Relaxed surfaces of Zn2SeS (P-4m2)

Miller indices refer to the conventional cell with roughly a = 3.9 Å, c = 5.5 Å. A slab's termination, or an adsorbate's site, needn't be the most stable one. Unless it was free, the lattice is the bulk crystal's, which may come from another functional.

A (110) slab (6 S, 6 Se and 12 Zn atoms), relaxed in r2SCAN+rVV10:
24
Lattice="5.5026 0 0 0 5.5043 0 0 0 30.453" pbc="T T F"
Zn 1.353 4.205 8.11
Se 5.329 2.572 8.178
S 2.898 0.14 8.376
Zn 1.428 1.425 9.701
Zn 4.078 4.081 9.701
S 2.74 2.761 11.11
Se 0.013 5.49 11.086
Zn 4.046 1.357 12.456
Zn 1.452 4.138 12.491
Se 5.496 2.739 13.839
S 2.757 0 13.86
Zn 1.439 1.369 15.227
Zn 4.064 4.122 15.226
S 2.745 2.752 16.593
Se 0.007 5.491 16.614
Zn 4.051 1.385 17.962
Zn 1.457 4.109 17.997
S 2.763 0.009 19.343
Se 5.49 2.738 19.367
Zn 1.424 1.328 20.752
Zn 4.075 4.177 20.752
S 2.604 2.893 22.077
Zn 4.149 1.453 22.343
Se 0.174 5.324 22.275
